Relaxed point defects in Ti5Sn3 (P63/mcm)

Each is one defect in a periodic cell, named by the atoms that it adds and removes. Nearby atoms may have rearranged, and its site needn't be the most stable one. Unless it was free, the lattice is the bulk crystal's, which may come from another functional.

One interstitial He atom (HeSn6Ti10, net moment 3.3 μB), relaxed in r2SCAN with the lattice free:
17
Lattice="0 0 -5.513 -4.0379 -6.9946 0.0001 -8.0764 0.0004 -0.0001" pbc="T T T"
He -7.96 -0.077 -4.639
Sn -10.442 -4.376 -4.221
Sn -6.404 -2.771 -4.221
Sn -2.996 -0.076 -4.221
Ti -4.984 -5.231 -4.083
Ti -9.022 -1.916 -4.083
Ti -5.836 -0.076 -4.083
Ti -7.96 -4.739 -2.814
Ti -3.922 -2.408 -2.814
Ti -10.982 -5.311 -1.536
Ti -6.944 -1.837 -1.536
Ti -1.916 -0.077 -1.536
Sn -5.494 -4.347 -1.394
Sn -9.533 -2.8 -1.394
Sn -4.815 -0.076 -1.394
Ti -7.96 -4.739 -0.045
Ti -3.922 -2.408 -0.045
